Relaxed structures from a DFT study of Mn at the Σ9 (114)[1-10] symmetric tilt grain boundary in bcc Mo

They can include metastable forms and reference structures, such as a clean host or a free molecule. Learned potentials proposed many of the starting structures, and made any amorphous part.

A periodic cell (1 Mn and 143 Mo atoms, net moment 3.6 μB), relaxed in r2SCAN with the first 20 atoms held:
144
Lattice="8.9117 0 0 0 9.4523 0 0 0 27.2938" pbc="T T T"
Mo 1.114 3.699 0.082
Mo 5.57 3.699 0.082
Mo 3.342 8.425 0.082
Mo 7.798 8.425 0.082
Mo 1.114 1.07 0.304
Mo 5.57 1.07 0.304
Mo 3.342 5.796 0.304
Mo 7.798 5.796 0.304
Mo 3.342 3.192 1.466
Mo 7.798 3.192 1.466
Mo 1.114 7.918 1.466
Mo 5.57 7.918 1.466
Mo 3.342 0.528 25.355
Mo 7.798 0.528 25.355
Mo 1.114 5.255 25.355
Mo 5.57 5.255 25.355
Mo 3.342 3.078 26.033
Mo 7.798 3.078 26.033
Mo 1.114 7.804 26.033
Mo 5.57 7.804 26.033
Mo 3.343 0.624 2.089
Mo 7.799 0.624 2.089
Mo 1.115 5.35 2.089
Mo 5.571 5.351 2.088
Mo 1.116 2.66 2.863
Mo 5.572 2.66 2.862
Mo 3.344 7.386 2.86
Mo 7.8 7.386 2.861
Mo 1.117 0.059 3.557
Mo 5.572 0.058 3.558
Mo 3.345 4.785 3.558
Mo 7.8 4.785 3.558
Mo 3.344 2.127 4.35
Mo 7.8 2.127 4.35
Mo 1.116 6.854 4.351
Mo 5.572 6.853 4.35
Mo 1.117 4.252 5.049
Mo 5.573 4.251 5.05
Mo 3.345 8.978 5.05
Mo 7.801 8.978 5.05
Mo 1.118 1.62 5.816
Mo 5.574 1.621 5.815
Mo 3.346 6.347 5.813
Mo 7.8 6.347 5.813
Mo 3.345 3.73 6.528
Mo 7.802 3.73 6.528
Mo 1.117 8.456 6.527
Mo 5.573 8.457 6.528
Mo 3.345 1.085 7.321
Mo 7.8 1.085 7.321
Mo 1.117 5.811 7.322
Mo 5.573 5.812 7.323
Mo 1.117 3.197 8.024
Mo 5.573 3.199 8.027
Mo 3.343 7.925 8.026
Mo 7.803 7.925 8.026
Mo 1.117 0.573 8.783
Mo 5.573 0.571 8.78
Mo 3.344 5.297 8.778
Mo 7.802 5.297 8.778
Mo 3.347 2.692 9.498
Mo 7.8 2.692 9.498
Mo 1.118 7.415 9.494
Mo 5.573 7.416 9.5
Mo 3.347 0.028 10.285
Mo 7.8 0.028 10.286
Mo 1.118 4.755 10.289
Mo 5.574 4.757 10.294
Mo 5.575 2.145 10.992
Mo 1.118 2.153 11.005
Mo 3.347 6.881 10.991
Mo 7.803 6.881 10.991
Mo 3.369 4.189 11.697
Mo 7.779 4.19 11.697
Mo 1.119 8.899 11.703
Mo 5.574 8.915 11.712
Mo 3.345 1.624 12.386
Mo 7.805 1.624 12.386
Mo 1.119 6.348 12.381
Mo 5.575 6.37 12.387
Mo 1.12 0.926 13.733
Mo 5.575 1.007 13.728
Mn 1.117 3.673 13.733
Mo 3.348 5.744 13.74
Mo 7.803 5.744 13.74
Mo 5.571 3.633 13.897
Mo 3.348 8.365 13.919
Mo 7.793 8.365 13.922
Mo 3.337 1.55 15.106
Mo 7.809 1.548 15.105
Mo 1.118 6.265 15.13
Mo 5.573 6.283 15.106
Mo 5.572 8.835 15.745
Mo 3.365 4.118 15.775
Mo 7.779 4.117 15.774
Mo 1.116 8.818 15.755
Mo 1.117 2.081 16.492
Mo 5.572 2.059 16.503
Mo 3.345 6.79 16.521
Mo 7.798 6.79 16.52
Mo 1.116 4.667 17.217
Mo 5.572 4.663 17.196
Mo 3.344 9.394 17.201
Mo 7.799 9.393 17.202
Mo 3.347 2.6 18.002
Mo 7.798 2.6 18.002
Mo 1.116 7.326 18.006
Mo 5.572 7.324 17.999
Mo 1.116 0.48 18.698
Mo 5.572 0.474 18.702
Mo 3.341 5.202 18.715
Mo 7.803 5.202 18.715
Mo 1.116 3.097 19.468
Mo 5.572 3.1 19.463
Mo 3.341 7.829 19.469
Mo 7.802 7.829 19.468
Mo 3.345 0.989 20.175
Mo 7.799 0.989 20.176
Mo 1.116 5.715 20.179
Mo 5.572 5.715 20.173
Mo 3.344 3.633 20.975
Mo 7.8 3.633 20.975
Mo 1.116 8.359 20.974
Mo 5.572 8.361 20.972
Mo 1.115 1.519 21.678
Mo 5.571 1.52 21.678
Mo 3.345 6.247 21.683
Mo 7.798 6.247 21.683
Mo 1.116 4.143 22.433
Mo 5.571 4.142 22.433
Mo 3.344 8.87 22.432
Mo 7.799 8.87 22.432
Mo 3.343 2.021 23.149
Mo 7.799 2.022 23.149
Mo 1.115 6.748 23.149
Mo 5.571 6.748 23.148
Mo 3.343 4.682 23.94
Mo 7.799 4.682 23.939
Mo 1.115 9.409 23.94
Mo 5.571 9.408 23.937
Mo 1.115 2.558 24.648
Mo 5.571 2.557 24.649
Mo 3.344 7.284 24.651
Mo 7.799 7.284 24.651

A periodic cell (1 Mn and 144 Mo atoms, net moment 1.1 μB), relaxed in r2SCAN with the first 20 atoms held:
145
Lattice="8.9117 0 0 0 9.4523 0 0 0 27.2938" pbc="T T T"
Mo 1.114 3.699 0.082
Mo 5.57 3.699 0.082
Mo 3.342 8.425 0.082
Mo 7.798 8.425 0.082
Mo 1.114 1.07 0.304
Mo 5.57 1.07 0.304
Mo 3.342 5.796 0.304
Mo 7.798 5.796 0.304
Mo 3.342 3.192 1.466
Mo 7.798 3.192 1.466
Mo 1.114 7.918 1.466
Mo 5.57 7.918 1.466
Mo 3.342 0.528 25.355
Mo 7.798 0.528 25.355
Mo 1.114 5.255 25.355
Mo 5.57 5.255 25.355
Mo 3.342 3.078 26.033
Mo 7.798 3.078 26.033
Mo 1.114 7.804 26.033
Mo 5.57 7.804 26.033
Mo 3.342 0.624 2.077
Mo 7.798 0.623 2.08
Mo 5.571 5.349 2.084
Mo 1.114 5.35 2.082
Mo 1.115 2.657 2.849
Mo 5.572 2.656 2.848
Mo 3.343 7.383 2.851
Mo 7.799 7.383 2.853
Mo 1.115 0.057 3.548
Mo 5.572 0.056 3.548
Mo 3.343 4.783 3.546
Mo 7.799 4.782 3.548
Mo 3.343 2.124 4.332
Mo 7.798 2.123 4.337
Mo 1.114 6.85 4.336
Mo 5.571 6.851 4.334
Mo 1.115 4.247 5.035
Mo 5.572 4.247 5.035
Mo 3.342 8.975 5.03
Mo 7.799 8.973 5.035
Mo 1.114 1.617 5.792
Mo 5.573 1.616 5.79
Mo 3.343 6.341 5.793
Mo 7.799 6.342 5.799
Mo 3.343 3.725 6.504
Mo 7.8 3.725 6.508
Mo 1.113 8.45 6.509
Mo 5.572 8.449 6.51
Mo 3.341 1.082 7.286
Mo 7.801 1.081 7.3
Mo 1.111 5.807 7.296
Mo 5.571 5.807 7.291
Mo 1.111 3.193 8.006
Mo 5.573 3.191 8.001
Mo 3.341 7.917 7.987
Mo 7.797 7.918 8.008
Mo 1.113 0.567 8.742
Mo 5.574 0.57 8.736
Mo 3.336 5.286 8.744
Mo 7.799 5.293 8.768
Mo 3.343 2.682 9.465
Mo 7.803 2.678 9.474
Mo 1.117 7.4 9.471
Mo 5.57 7.389 9.47
Mo 3.347 0.039 10.228
Mo 1.107 4.742 10.244
Mo 5.572 4.727 10.222
Mo 7.803 0.028 10.261
Mo 3.334 6.86 10.94
Mo 1.121 2.154 10.97
Mo 5.582 2.156 10.967
Mo 7.796 6.883 11.007
Mo 1.195 8.938 11.631
Mo 5.51 8.938 11.599
Mo 3.33 4.159 11.67
Mo 7.804 4.173 11.706
Mo 5.505 6.21 12.313
Mo 1.133 6.313 12.349
Mo 3.391 1.647 12.359
Mo 7.82 1.629 12.371
Mo 5.585 1.028 13.738
Mo 1.194 1.111 13.738
Mo 3.314 5.709 13.723
Mo 7.784 5.743 13.728
Mn 6.358 7.971 13.724
Mo 8.57 8.402 13.743
Mo 3.302 8.339 13.855
Mo 5.568 3.629 13.959
Mo 1.104 3.68 13.967
Mo 7.812 1.539 15.135
Mo 3.381 1.571 15.136
Mo 1.126 6.262 15.139
Mo 5.503 6.188 15.177
Mo 7.794 4.101 15.748
Mo 3.331 4.093 15.786
Mo 1.188 8.874 15.85
Mo 5.508 8.875 15.879
Mo 1.113 2.072 16.539
Mo 5.579 2.069 16.544
Mo 3.329 6.786 16.547
Mo 7.793 6.819 16.483
Mo 1.103 4.665 17.235
Mo 5.568 4.651 17.249
Mo 7.798 9.398 17.244
Mo 3.343 9.408 17.262
Mo 3.341 2.599 18.03
Mo 7.798 2.595 18.021
Mo 1.113 7.315 18.031
Mo 5.566 7.307 18.03
Mo 3.336 5.196 18.734
Mo 7.795 5.205 18.707
Mo 1.111 0.482 18.751
Mo 5.572 0.483 18.759
Mo 1.109 3.104 19.486
Mo 5.571 3.103 19.491
Mo 3.34 7.824 19.497
Mo 7.796 7.825 19.479
Mo 3.339 0.991 20.207
Mo 7.798 0.991 20.199
Mo 1.109 5.718 20.197
Mo 5.57 5.717 20.201
Mo 3.341 3.635 20.991
Mo 7.798 3.635 20.988
Mo 1.111 8.357 20.993
Mo 5.57 8.357 20.992
Mo 1.113 1.524 21.702
Mo 5.57 1.524 21.704
Mo 3.341 6.244 21.697
Mo 7.796 6.244 21.691
Mo 1.113 4.144 22.444
Mo 5.57 4.144 22.444
Mo 3.34 8.87 22.448
Mo 7.798 8.869 22.444
Mo 3.342 2.023 23.163
Mo 7.797 2.022 23.16
Mo 1.112 6.748 23.16
Mo 5.57 6.749 23.162
Mo 3.343 4.683 23.948
Mo 7.798 4.681 23.947
Mo 1.114 9.409 23.949
Mo 5.571 9.407 23.948
Mo 1.115 2.558 24.66
Mo 5.571 2.556 24.661
Mo 3.342 7.283 24.658
Mo 7.799 7.283 24.655

A periodic cell (1 Mn and 144 Mo atoms, net moment 0.4 μB), relaxed in r2SCAN with the first 20 atoms held:
145
Lattice="8.9117 0 0 0 9.4523 0 0 0 27.2938" pbc="T T T"
Mo 1.114 3.699 0.082
Mo 5.57 3.699 0.082
Mo 3.342 8.425 0.082
Mo 7.798 8.425 0.082
Mo 1.114 1.07 0.304
Mo 5.57 1.07 0.304
Mo 3.342 5.796 0.304
Mo 7.798 5.796 0.304
Mo 3.342 3.192 1.466
Mo 7.798 3.192 1.466
Mo 1.114 7.918 1.466
Mo 5.57 7.918 1.466
Mo 3.342 0.528 25.355
Mo 7.798 0.528 25.355
Mo 1.114 5.255 25.355
Mo 5.57 5.255 25.355
Mo 3.342 3.078 26.033
Mo 7.798 3.078 26.033
Mo 1.114 7.804 26.033
Mo 5.57 7.804 26.033
Mo 3.343 0.625 2.079
Mo 7.799 0.625 2.078
Mo 1.115 5.35 2.079
Mo 5.569 5.35 2.079
Mo 3.343 7.383 2.849
Mo 7.799 7.381 2.846
Mo 1.115 2.658 2.852
Mo 5.571 2.658 2.852
Mo 1.115 0.057 3.545
Mo 5.571 0.057 3.546
Mo 3.343 4.782 3.548
Mo 7.799 4.783 3.548
Mo 3.342 2.124 4.336
Mo 7.798 2.126 4.328
Mo 1.115 6.85 4.333
Mo 5.569 6.85 4.333
Mo 1.114 4.247 5.033
Mo 5.571 4.247 5.032
Mo 3.343 8.974 5.032
Mo 7.799 8.973 5.028
Mo 1.118 1.617 5.794
Mo 5.567 1.616 5.795
Mo 3.342 6.341 5.795
Mo 7.798 6.339 5.784
Mo 3.342 3.725 6.513
Mo 7.798 3.724 6.507
Mo 1.118 8.451 6.505
Mo 5.566 8.45 6.505
Mo 3.342 1.085 7.304
Mo 7.797 1.088 7.266
Mo 1.116 5.807 7.295
Mo 5.567 5.806 7.294
Mo 1.116 3.193 7.998
Mo 5.567 3.193 7.998
Mo 3.341 7.918 8.006
Mo 7.797 7.913 7.979
Mo 7.797 5.299 8.737
Mo 1.135 0.565 8.751
Mo 5.547 0.566 8.752
Mo 3.341 5.292 8.753
Mo 3.341 2.689 9.492
Mo 7.798 2.653 9.457
Mo 1.125 7.406 9.475
Mo 5.559 7.406 9.475
Mo 7.798 9.407 10.098
Mo 1.128 4.764 10.239
Mo 5.556 4.766 10.239
Mo 3.342 0.033 10.272
Mo 1.11 2.146 10.969
Mo 5.576 2.147 10.968
Mo 3.342 6.874 10.976
Mo 7.798 6.92 10.978
Mo 7.798 4.232 11.563
Mo 3.342 4.209 11.694
Mo 1.173 8.894 11.716
Mo 5.51 8.894 11.717
Mo 7.797 1.169 12.215
Mo 3.342 1.667 12.395
Mo 1.112 6.358 12.376
Mo 5.572 6.358 12.376
Mn 7.793 3.066 13.506
Mo 1.081 1.111 13.727
Mo 5.604 1.114 13.727
Mo 7.798 5.725 13.728
Mo 3.341 5.8 13.729
Mo 3.341 8.431 13.93
Mo 1.228 3.697 14.104
Mo 5.449 3.698 14.104
Mo 7.794 8.336 14.107
Mo 3.34 1.541 15.139
Mo 1.111 6.274 15.128
Mo 5.569 6.274 15.128
Mo 7.797 1.468 15.213
Mo 1.115 8.842 15.728
Mo 5.563 8.843 15.727
Mo 3.339 4.133 15.803
Mo 7.795 4.155 15.882
Mo 3.34 6.809 16.529
Mo 7.796 6.802 16.534
Mo 1.119 2.066 16.562
Mo 5.562 2.065 16.561
Mo 3.341 9.394 17.227
Mo 1.125 4.677 17.251
Mo 5.555 4.677 17.251
Mo 7.797 9.374 17.264
Mo 3.341 2.593 18.032
Mo 1.115 7.319 18.022
Mo 5.567 7.319 18.022
Mo 7.797 2.59 18.051
Mo 1.118 0.463 18.722
Mo 5.564 0.464 18.721
Mo 3.341 5.202 18.741
Mo 7.797 5.208 18.753
Mo 1.115 3.098 19.498
Mo 5.568 3.098 19.498
Mo 3.341 7.826 19.483
Mo 7.797 7.828 19.488
Mo 3.342 0.988 20.201
Mo 7.797 0.988 20.211
Mo 1.115 5.718 20.204
Mo 5.568 5.718 20.204
Mo 3.342 3.633 20.994
Mo 7.798 3.634 20.999
Mo 1.115 8.358 20.989
Mo 5.569 8.358 20.989
Mo 1.115 1.517 21.694
Mo 5.569 1.516 21.694
Mo 3.342 6.247 21.7
Mo 7.798 6.248 21.707
Mo 1.115 4.144 22.448
Mo 5.57 4.143 22.448
Mo 3.342 8.869 22.444
Mo 7.798 8.869 22.446
Mo 3.342 2.022 23.162
Mo 7.798 2.022 23.165
Mo 1.115 6.749 23.161
Mo 5.569 6.75 23.161
Mo 3.343 4.682 23.949
Mo 7.799 4.683 23.95
Mo 1.114 9.407 23.948
Mo 5.571 9.407 23.948
Mo 1.115 2.556 24.656
Mo 5.571 2.556 24.656
Mo 3.343 7.283 24.659
Mo 7.799 7.282 24.662

A periodic cell (1 Mn and 144 Mo atoms, net moment 0.8 μB), relaxed in r2SCAN with the first 20 atoms held:
145
Lattice="8.9117 0 0 0 9.4523 0 0 0 27.2938" pbc="T T T"
Mo 1.114 3.699 0.082
Mo 5.57 3.699 0.082
Mo 3.342 8.425 0.082
Mo 7.798 8.425 0.082
Mo 1.114 1.07 0.304
Mo 5.57 1.07 0.304
Mo 3.342 5.796 0.304
Mo 7.798 5.796 0.304
Mo 3.342 3.192 1.466
Mo 7.798 3.192 1.466
Mo 1.114 7.918 1.466
Mo 5.57 7.918 1.466
Mo 3.342 0.528 25.355
Mo 7.798 0.528 25.355
Mo 1.114 5.255 25.355
Mo 5.57 5.255 25.355
Mo 3.342 3.078 26.033
Mo 7.798 3.078 26.033
Mo 1.114 7.804 26.033
Mo 5.57 7.804 26.033
Mo 3.344 0.627 2.077
Mo 7.798 0.627 2.078
Mo 1.114 5.354 2.072
Mo 5.571 5.356 2.07
Mo 1.116 2.662 2.845
Mo 5.572 2.662 2.849
Mo 3.344 7.389 2.85
Mo 7.798 7.39 2.851
Mo 1.116 0.065 3.543
Mo 5.572 0.065 3.544
Mo 3.345 4.792 3.54
Mo 7.799 4.791 3.541
Mo 3.345 2.132 4.332
Mo 7.799 2.132 4.331
Mo 1.116 6.864 4.324
Mo 5.571 6.861 4.328
Mo 1.116 4.262 5.018
Mo 5.572 4.261 5.023
Mo 3.346 8.985 5.032
Mo 7.799 8.985 5.032
Mo 1.117 1.628 5.783
Mo 5.573 1.629 5.79
Mo 3.346 6.357 5.789
Mo 7.798 6.356 5.79
Mo 3.346 3.742 6.496
Mo 7.798 3.742 6.496
Mo 1.116 8.467 6.498
Mo 5.572 8.465 6.506
Mo 3.346 1.091 7.29
Mo 7.798 1.091 7.29
Mo 1.116 5.838 7.262
Mo 5.572 5.832 7.281
Mo 1.117 3.217 7.964
Mo 5.572 3.209 7.98
Mo 3.346 7.937 8.004
Mo 7.797 7.936 8.005
Mo 1.116 0.572 8.741
Mo 3.352 5.318 8.738
Mo 7.793 5.318 8.737
Mo 5.572 0.581 8.755
Mo 3.351 2.699 9.442
Mo 7.794 2.699 9.442
Mo 1.116 7.435 9.464
Mo 5.573 7.433 9.48
Mo 1.117 4.814 10.15
Mo 5.573 4.789 10.228
Mo 3.352 0.036 10.263
Mo 7.793 0.037 10.265
Mo 1.117 2.11 10.853
Mo 5.574 2.155 10.953
Mo 3.343 6.912 10.981
Mo 7.805 6.911 10.983
Mo 3.402 4.222 11.616
Mo 7.748 4.223 11.615
Mo 5.573 8.916 11.697
Mo 1.116 8.964 11.725
Mo 3.363 1.635 12.35
Mo 7.784 1.638 12.35
Mo 1.12 6.446 12.358
Mo 5.575 6.36 12.375
Mo 1.126 3.79 12.854
Mo 5.573 1.031 13.722
Mo 1.114 1.162 13.732
Mo 3.34 5.707 13.742
Mo 7.81 5.699 13.744
Mo 5.565 3.626 13.985
Mo 3.296 8.373 13.958
Mo 7.838 8.368 13.953
Mn 1.1 3.576 14.99
Mo 3.347 1.526 15.144
Mo 7.788 1.523 15.146
Mo 1.113 6.208 15.129
Mo 5.57 6.253 15.106
Mo 1.112 8.809 15.694
Mo 5.567 8.808 15.743
Mo 3.377 4.1 15.831
Mo 7.752 4.099 15.836
Mo 5.566 2.027 16.536
Mo 3.335 6.77 16.519
Mo 7.8 6.769 16.52
Mo 1.112 1.95 16.668
Mo 3.347 9.356 17.218
Mo 7.788 9.355 17.218
Mo 5.566 4.657 17.254
Mo 1.113 4.691 17.38
Mo 1.112 7.298 18.022
Mo 5.568 7.302 18.012
Mo 3.35 2.569 18.052
Mo 7.787 2.569 18.053
Mo 5.567 0.445 18.719
Mo 1.112 0.424 18.755
Mo 3.349 5.185 18.751
Mo 7.786 5.185 18.751
Mo 1.113 3.074 19.524
Mo 5.568 3.078 19.499
Mo 3.344 7.803 19.485
Mo 7.793 7.803 19.485
Mo 3.346 0.963 20.206
Mo 7.79 0.963 20.206
Mo 1.113 5.714 20.242
Mo 5.568 5.703 20.211
Mo 3.343 3.617 21.002
Mo 7.794 3.617 21.002
Mo 1.113 8.343 20.994
Mo 5.569 8.342 20.987
Mo 1.113 1.503 21.71
Mo 5.569 1.502 21.697
Mo 3.344 6.234 21.702
Mo 7.794 6.234 21.702
Mo 3.342 8.856 22.445
Mo 7.797 8.856 22.446
Mo 1.114 4.132 22.458
Mo 5.569 4.131 22.452
Mo 3.343 2.01 23.164
Mo 7.796 2.01 23.164
Mo 1.114 6.743 23.174
Mo 5.569 6.741 23.165
Mo 1.115 9.401 23.947
Mo 5.57 9.4 23.947
Mo 3.343 4.675 23.951
Mo 7.798 4.675 23.951
Mo 5.57 2.55 24.661
Mo 1.115 2.551 24.663
Mo 3.343 7.279 24.66
Mo 7.798 7.278 24.659

A periodic cell (1 Mn and 143 Mo atoms, net moment 2.9 μB), relaxed in r2SCAN with the first 20 atoms held:
144
Lattice="8.9117 0 0 0 9.4523 0 0 0 27.2938" pbc="T T T"
Mo 1.114 3.699 0.082
Mo 5.57 3.699 0.082
Mo 3.342 8.425 0.082
Mo 7.798 8.425 0.082
Mo 1.114 1.07 0.304
Mo 5.57 1.07 0.304
Mo 3.342 5.796 0.304
Mo 7.798 5.796 0.304
Mo 3.342 3.192 1.466
Mo 7.798 3.192 1.466
Mo 1.114 7.918 1.466
Mo 5.57 7.918 1.466
Mo 3.342 0.528 25.355
Mo 7.798 0.528 25.355
Mo 1.114 5.255 25.355
Mo 5.57 5.255 25.355
Mo 3.342 3.078 26.033
Mo 7.798 3.078 26.033
Mo 1.114 7.804 26.033
Mo 5.57 7.804 26.033
Mo 3.342 0.626 2.092
Mo 7.798 0.627 2.092
Mo 1.115 5.352 2.092
Mo 5.57 5.352 2.092
Mo 1.115 2.664 2.866
Mo 5.571 2.665 2.866
Mo 3.344 7.391 2.865
Mo 7.8 7.391 2.865
Mo 1.116 0.065 3.562
Mo 5.572 0.064 3.562
Mo 3.344 4.791 3.562
Mo 7.799 4.79 3.561
Mo 3.343 2.135 4.356
Mo 7.799 2.135 4.356
Mo 1.115 6.861 4.356
Mo 5.571 6.861 4.355
Mo 1.116 4.259 5.057
Mo 5.572 4.26 5.057
Mo 3.344 8.986 5.057
Mo 7.799 8.986 5.057
Mo 1.115 1.63 5.822
Mo 5.571 1.631 5.821
Mo 3.343 6.357 5.821
Mo 7.8 6.357 5.821
Mo 3.343 3.741 6.536
Mo 7.799 3.741 6.535
Mo 1.116 8.468 6.536
Mo 5.571 8.467 6.536
Mo 3.342 1.097 7.33
Mo 7.799 1.097 7.33
Mo 1.115 5.823 7.331
Mo 5.571 5.824 7.329
Mo 1.115 3.211 8.039
Mo 5.571 3.212 8.036
Mo 3.342 7.938 8.037
Mo 7.799 7.938 8.037
Mo 1.114 0.585 8.794
Mo 5.57 0.586 8.79
Mo 3.342 5.312 8.791
Mo 7.798 5.312 8.791
Mo 3.342 2.706 9.509
Mo 7.8 2.706 9.509
Mo 1.115 7.434 9.512
Mo 5.571 7.432 9.508
Mo 3.342 0.046 10.299
Mo 7.8 0.046 10.298
Mo 1.115 4.772 10.301
Mo 5.571 4.773 10.296
Mo 1.116 2.166 11.015
Mo 5.572 2.172 11.008
Mo 3.344 6.898 11.009
Mo 7.8 6.899 11.009
Mo 3.34 4.199 11.717
Mo 7.804 4.198 11.717
Mo 1.116 8.935 11.727
Mo 5.571 8.922 11.714
Mo 3.341 1.649 12.395
Mo 7.805 1.648 12.394
Mo 1.117 6.385 12.398
Mo 5.573 6.37 12.39
Mo 5.573 1.028 13.726
Mo 3.341 5.742 13.738
Mo 7.805 5.742 13.738
Mo 1.117 1.035 13.769
Mo 1.112 3.649 13.892
Mo 5.57 3.652 13.968
Mo 3.355 8.376 13.961
Mo 7.783 8.376 13.964
Mo 3.357 1.518 15.106
Mo 7.785 1.518 15.106
Mo 5.57 6.246 15.116
Mo 1.115 6.263 15.122
Mo 3.313 4.074 15.743
Mo 7.827 4.074 15.743
Mo 1.114 8.813 15.747
Mo 5.57 8.821 15.736
Mn 1.115 2.09 16.482
Mo 5.57 2.055 16.507
Mo 3.345 6.785 16.507
Mo 7.796 6.784 16.507
Mo 1.115 4.681 17.22
Mo 5.57 4.656 17.201
Mo 3.321 9.402 17.202
Mo 7.819 9.402 17.202
Mo 3.357 2.591 18.001
Mo 7.784 2.592 18.001
Mo 1.114 7.312 18.001
Mo 5.571 7.324 17.994
Mo 1.114 0.46 18.712
Mo 5.57 0.463 18.698
Mo 3.345 5.19 18.698
Mo 7.796 5.191 18.698
Mo 1.115 3.08 19.428
Mo 5.571 3.096 19.463
Mo 3.344 7.816 19.461
Mo 7.797 7.816 19.461
Mo 3.344 0.985 20.176
Mo 7.797 0.985 20.175
Mo 1.115 5.712 20.182
Mo 5.57 5.707 20.173
Mo 3.341 3.629 20.97
Mo 7.801 3.629 20.97
Mo 1.114 8.357 20.964
Mo 5.571 8.356 20.968
Mo 1.115 1.518 21.679
Mo 5.571 1.515 21.673
Mo 3.34 6.244 21.674
Mo 7.801 6.244 21.674
Mo 1.115 4.136 22.42
Mo 5.571 4.141 22.426
Mo 3.342 8.867 22.427
Mo 7.8 8.867 22.427
Mo 3.341 2.021 23.146
Mo 7.799 2.02 23.146
Mo 5.57 6.746 23.147
Mo 1.115 6.744 23.152
Mo 3.343 4.679 23.937
Mo 7.799 4.679 23.938
Mo 1.115 9.405 23.932
Mo 5.571 9.406 23.935
Mo 1.115 2.557 24.648
Mo 5.571 2.555 24.648
Mo 3.343 7.282 24.647
Mo 7.798 7.282 24.647

A periodic cell (1 Mn and 143 Mo atoms, net moment 3 μB), relaxed in r2SCAN with the first 20 atoms held:
144
Lattice="8.9117 0 0 0 9.4523 0 0 0 27.2938" pbc="T T T"
Mo 1.114 3.699 0.082
Mo 5.57 3.699 0.082
Mo 3.342 8.425 0.082
Mo 7.798 8.425 0.082
Mo 1.114 1.07 0.304
Mo 5.57 1.07 0.304
Mo 3.342 5.796 0.304
Mo 7.798 5.796 0.304
Mo 3.342 3.192 1.466
Mo 7.798 3.192 1.466
Mo 1.114 7.918 1.466
Mo 5.57 7.918 1.466
Mo 3.342 0.528 25.355
Mo 7.798 0.528 25.355
Mo 1.114 5.255 25.355
Mo 5.57 5.255 25.355
Mo 3.342 3.078 26.033
Mo 7.798 3.078 26.033
Mo 1.114 7.804 26.033
Mo 5.57 7.804 26.033
Mo 3.341 0.627 2.093
Mo 7.799 0.627 2.092
Mo 1.114 5.352 2.098
Mo 5.57 5.352 2.094
Mo 1.115 2.666 2.864
Mo 5.571 2.663 2.865
Mo 3.343 7.391 2.865
Mo 7.799 7.391 2.865
Mo 1.115 0.065 3.565
Mo 5.571 0.066 3.561
Mo 3.344 4.79 3.561
Mo 7.798 4.79 3.561
Mo 3.341 2.136 4.356
Mo 7.799 2.136 4.356
Mo 1.114 6.86 4.351
Mo 5.57 6.863 4.355
Mo 1.114 4.258 5.065
Mo 5.57 4.261 5.059
Mo 3.341 8.988 5.059
Mo 7.799 8.988 5.058
Mo 1.114 1.635 5.816
Mo 5.57 1.632 5.823
Mo 3.339 6.361 5.821
Mo 7.8 6.361 5.821
Mo 3.339 3.743 6.533
Mo 7.8 3.744 6.533
Mo 1.113 8.472 6.539
Mo 5.569 8.469 6.534
Mo 3.342 1.1 7.326
Mo 7.795 1.1 7.327
Mo 1.113 5.83 7.323
Mo 5.569 5.823 7.328
Mo 5.569 3.215 8.032
Mo 3.343 7.938 8.037
Mo 7.794 7.938 8.036
Mo 1.112 3.199 8.064
Mo 1.112 0.583 8.778
Mo 5.568 0.586 8.792
Mo 3.342 5.313 8.787
Mo 7.794 5.313 8.788
Mo 3.353 2.711 9.501
Mo 7.784 2.711 9.502
Mo 1.113 7.432 9.504
Mo 5.569 7.442 9.508
Mo 3.319 0.067 10.295
Mo 7.818 0.068 10.295
Mo 1.113 4.8 10.274
Mo 5.568 4.774 10.292
Mn 1.113 2.211 11.046
Mo 5.569 2.172 11.009
Mo 3.345 6.901 11.006
Mo 7.794 6.901 11.006
Mo 3.317 4.176 11.703
Mo 7.821 4.176 11.703
Mo 1.113 8.917 11.704
Mo 5.569 8.921 11.71
Mo 3.372 1.631 12.395
Mo 7.768 1.631 12.395
Mo 1.114 6.368 12.376
Mo 5.57 6.359 12.381
Mo 1.114 1.043 13.688
Mo 5.57 1.009 13.734
Mo 3.342 5.742 13.722
Mo 7.799 5.741 13.721
Mo 1.111 3.65 13.932
Mo 3.344 8.368 13.934
Mo 7.788 8.368 13.936
Mo 5.566 3.649 13.953
Mo 3.333 1.534 15.107
Mo 7.803 1.534 15.107
Mo 1.112 6.262 15.102
Mo 5.568 6.253 15.108
Mo 3.338 4.095 15.732
Mo 7.797 4.095 15.732
Mo 1.111 8.826 15.718
Mo 5.567 8.818 15.74
Mo 1.111 2.054 16.498
Mo 5.567 2.055 16.504
Mo 3.337 6.782 16.505
Mo 7.797 6.782 16.505
Mo 1.111 4.657 17.201
Mo 5.567 4.656 17.201
Mo 3.337 9.382 17.198
Mo 7.798 9.382 17.198
Mo 3.341 2.588 17.995
Mo 7.796 2.588 17.995
Mo 1.112 7.314 17.992
Mo 5.568 7.314 17.995
Mo 1.112 0.464 18.691
Mo 5.568 0.464 18.695
Mo 3.339 5.19 18.695
Mo 7.796 5.19 18.695
Mo 1.113 3.092 19.457
Mo 5.569 3.092 19.459
Mo 3.34 7.819 19.459
Mo 7.797 7.819 19.459
Mo 3.34 0.981 20.172
Mo 7.797 0.981 20.172
Mo 1.113 5.708 20.174
Mo 5.569 5.708 20.174
Mo 3.341 3.627 20.969
Mo 7.797 3.627 20.969
Mo 1.114 8.353 20.967
Mo 5.569 8.354 20.967
Mo 1.113 1.512 21.674
Mo 5.569 1.514 21.675
Mo 3.341 6.24 21.674
Mo 7.797 6.24 21.674
Mo 1.114 4.139 22.428
Mo 5.57 4.139 22.428
Mo 3.342 8.865 22.428
Mo 7.798 8.865 22.428
Mo 3.341 2.018 23.146
Mo 7.797 2.019 23.146
Mo 1.114 6.745 23.147
Mo 5.569 6.745 23.146
Mo 3.342 4.679 23.936
Mo 7.798 4.679 23.936
Mo 1.114 9.405 23.934
Mo 5.57 9.405 23.935
Mo 1.115 2.556 24.646
Mo 5.571 2.556 24.646
Mo 3.342 7.282 24.646
Mo 7.798 7.282 24.646
